Relaxed structures: Fm-3m LiF(100) on R-3m NaScO2(10-14)

5 cells of LiF(100) on 2 of NaScO2(10-14), with [031] along [1-210]; the film is strained by +3.3% and +0.6% in the plane and −1.0% along its normal. The learned potential PET-MAD placed the film on the substrate, for up to three pairs of terminations. DFT then relaxed up to 6 Å on each side of the interface, with the rest of the substrate held and the rest of the film rigid, and the same atoms of each slab alone.

The interface (45 F, 45 Li, 16 Na, 32 O and 16 Sc atoms), relaxed in r2SCAN+rVV10:
154
Lattice="6.31 0 0 0 6.4756 0 0 0 48" pbc="T T F"
Na 1.578 2.211 6.905
Na 4.733 2.211 6.905
O 3.153 4.053 6.942
O 6.308 4.053 6.942
Sc 1.576 5.35 7.135
Sc 4.731 5.35 7.135
O 0.001 0.351 7.163
O 3.156 0.351 7.163
O 1.577 5.541 9.16
O 4.732 5.541 9.16
Sc 3.154 0.523 9.255
Sc 6.309 0.523 9.255
Na 3.154 3.714 9.292
Na 6.309 3.714 9.292
O 1.578 1.916 9.412
O 4.733 1.916 9.412
O 0 0.598 11.397
O 3.155 0.598 11.397
Sc 1.577 2.028 11.525
Sc 4.732 2.028 11.525
Na 1.577 5.265 11.525
Na 4.732 5.265 11.525
O 0 3.458 11.654
O 3.155 3.458 11.654
O 1.577 2.135 13.656
O 4.732 2.135 13.656
Na 0 0.327 13.784
Na 3.155 0.327 13.784
Sc 0 3.565 13.784
Sc 3.155 3.565 13.784
O 1.577 4.995 13.913
O 4.732 4.995 13.913
O 0 3.672 15.915
O 3.155 3.672 15.915
Na 1.577 1.864 16.043
Na 4.732 1.864 16.043
Sc 1.577 5.102 16.043
Sc 4.732 5.102 16.043
O 0 0.056 16.172
O 3.155 0.056 16.172
O 1.577 5.209 18.174
O 4.732 5.209 18.174
Sc 0.001 0.161 18.297
Sc 3.156 0.159 18.297
Na 0.003 3.39 18.302
Na 3.155 3.394 18.302
O 1.58 1.577 18.434
O 4.734 1.577 18.432
O 0.002 0.26 20.424
O 3.156 0.26 20.423
Na 4.739 4.927 20.542
Sc 1.585 1.667 20.57
Sc 4.732 1.667 20.57
Na 1.566 4.931 20.551
O 0.013 3.098 20.69
O 3.151 3.127 20.681
O 4.731 1.806 22.649
O 1.619 1.808 22.674
Sc 3.16 3.315 22.733
Na 3.107 0.009 22.85
Sc 0.005 3.211 22.752
Na 6.275 6.381 22.823
O 4.737 4.566 22.888
O 1.53 4.601 22.961
Li 1.253 4.721 24.972
F 0.33 2.725 25.102
F 3.044 3.792 25.206
F 1.809 0.073 25.311
Li 2.361 1.906 25.326
F 4.229 1.292 25.435
Li 4.903 3.461 25.373
F 5.598 5.372 25.425
Li 6.08 0.803 25.464
Li 3.758 5.916 25.471
Li 1.749 0.037 27.292
F 6.193 0.781 27.338
Li 4.255 1.399 27.329
F 2.342 2.029 27.297
Li 0.492 2.728 27.318
F 4.908 3.332 27.307
Li 2.984 3.933 27.312
F 1.149 4.592 27.317
Li 5.602 5.26 27.325
F 3.64 5.857 27.341
F 1.758 0.078 29.287
Li 6.177 0.738 29.289
F 4.271 1.377 29.28
Li 2.373 2.012 29.289
F 0.488 2.681 29.296
Li 4.907 3.324 29.292
F 3.019 3.95 29.294
Li 1.134 4.612 29.297
F 5.552 5.265 29.287
Li 3.65 5.896 29.286
Li 1.757 0.079 31.258
F 6.173 0.727 31.258
Li 4.28 1.374 31.258
F 2.388 2.022 31.258
Li 0.494 2.669 31.258
F 4.912 3.317 31.258
Li 3.019 3.964 31.258
F 1.126 4.612 31.258
Li 5.543 5.259 31.258
F 3.65 5.907 31.258
F 1.757 0.079 33.222
Li 6.173 0.727 33.222
F 4.28 1.374 33.222
Li 2.388 2.022 33.222
F 0.494 2.669 33.222
Li 4.912 3.317 33.222
F 3.019 3.964 33.222
Li 1.126 4.612 33.222
F 5.543 5.259 33.222
Li 3.65 5.907 33.222
Li 1.757 0.079 35.185
F 6.173 0.727 35.185
Li 4.28 1.374 35.185
F 2.388 2.022 35.185
Li 0.494 2.669 35.185
F 4.912 3.317 35.185
Li 3.019 3.964 35.185
F 1.126 4.612 35.185
Li 5.543 5.259 35.185
F 3.65 5.907 35.185
F 1.757 0.079 37.148
Li 6.173 0.727 37.148
F 4.28 1.374 37.148
Li 2.388 2.022 37.148
F 0.494 2.669 37.148
Li 4.912 3.317 37.148
F 3.019 3.964 37.148
Li 1.126 4.612 37.148
F 5.543 5.259 37.148
Li 3.65 5.907 37.148
Li 1.762 0.082 39.127
F 6.175 0.726 39.115
Li 4.286 1.377 39.127
F 2.389 2.021 39.115
Li 0.5 2.672 39.127
F 4.913 3.316 39.115
Li 3.024 3.967 39.127
F 1.127 4.611 39.115
Li 5.548 5.262 39.127
F 3.651 5.906 39.115
Li 6.175 0.724 41.041
Li 2.389 2.019 41.041
Li 4.913 3.315 41.041
Li 1.127 4.61 41.041
Li 3.651 5.905 41.041
F 1.759 0.08 41.12
F 4.283 1.375 41.12
F 0.497 2.67 41.12
F 3.021 3.965 41.12
F 5.545 5.26 41.12

The strained slab of Fm-3m LiF(100) alone (45 F and 45 Li atoms), relaxed in r2SCAN+rVV10:
90
Lattice="6.31 0 0 0 6.4756 0 0 0 28.8" pbc="T T F"
F 1.767 0.071 6.515
F 4.291 1.366 6.516
F 0.505 2.662 6.515
F 3.029 3.956 6.516
F 5.553 5.253 6.516
Li 6.182 0.71 6.574
Li 2.397 2.009 6.574
Li 4.922 3.302 6.575
Li 1.135 4.599 6.575
Li 3.658 5.895 6.575
Li 1.766 0.071 8.494
F 6.184 0.719 8.506
Li 4.29 1.365 8.494
F 2.398 2.014 8.506
Li 0.503 2.659 8.493
F 4.922 3.309 8.506
Li 3.028 3.956 8.494
F 1.136 4.604 8.507
Li 5.552 5.25 8.495
F 3.66 5.899 8.507
F 1.766 0.072 10.47
Li 6.183 0.718 10.472
F 4.29 1.367 10.47
Li 2.396 2.013 10.471
F 0.504 2.662 10.47
Li 4.92 3.307 10.472
F 3.028 3.957 10.47
Li 1.134 4.602 10.471
F 5.552 5.252 10.471
Li 3.658 5.898 10.472
Li 1.766 0.072 12.438
F 6.183 0.72 12.438
Li 4.29 1.368 12.438
F 2.397 2.015 12.438
Li 0.504 2.663 12.438
F 4.921 3.31 12.438
Li 3.028 3.958 12.438
F 1.135 4.605 12.438
Li 5.552 5.253 12.438
F 3.659 5.901 12.438
F 1.766 0.072 14.401
Li 6.183 0.72 14.401
F 4.29 1.368 14.401
Li 2.397 2.015 14.401
F 0.504 2.663 14.401
Li 4.921 3.31 14.401
F 3.028 3.958 14.401
Li 1.135 4.605 14.401
F 5.552 5.253 14.401
Li 3.659 5.901 14.401
Li 1.766 0.072 16.365
F 6.183 0.72 16.365
Li 4.29 1.368 16.365
F 2.397 2.015 16.365
Li 0.504 2.663 16.365
F 4.921 3.31 16.365
Li 3.028 3.958 16.365
F 1.135 4.605 16.365
Li 5.552 5.253 16.365
F 3.659 5.901 16.365
F 1.766 0.072 18.328
Li 6.183 0.72 18.328
F 4.29 1.368 18.328
Li 2.397 2.015 18.328
F 0.504 2.663 18.328
Li 4.921 3.31 18.328
F 3.028 3.958 18.328
Li 1.135 4.605 18.328
F 5.552 5.253 18.328
Li 3.659 5.901 18.328
Li 1.771 0.075 20.306
F 6.184 0.72 20.294
Li 4.295 1.371 20.306
F 2.398 2.015 20.294
Li 0.509 2.666 20.306
F 4.922 3.31 20.294
Li 3.033 3.961 20.306
F 1.136 4.605 20.294
Li 5.557 5.256 20.306
F 3.66 5.9 20.294
Li 6.184 0.718 22.22
Li 2.398 2.013 22.22
Li 4.922 3.308 22.22
Li 1.136 4.603 22.22
Li 3.66 5.898 22.22
F 1.768 0.073 22.3
F 4.292 1.368 22.3
F 0.506 2.663 22.3
F 3.03 3.959 22.3
F 5.554 5.254 22.3
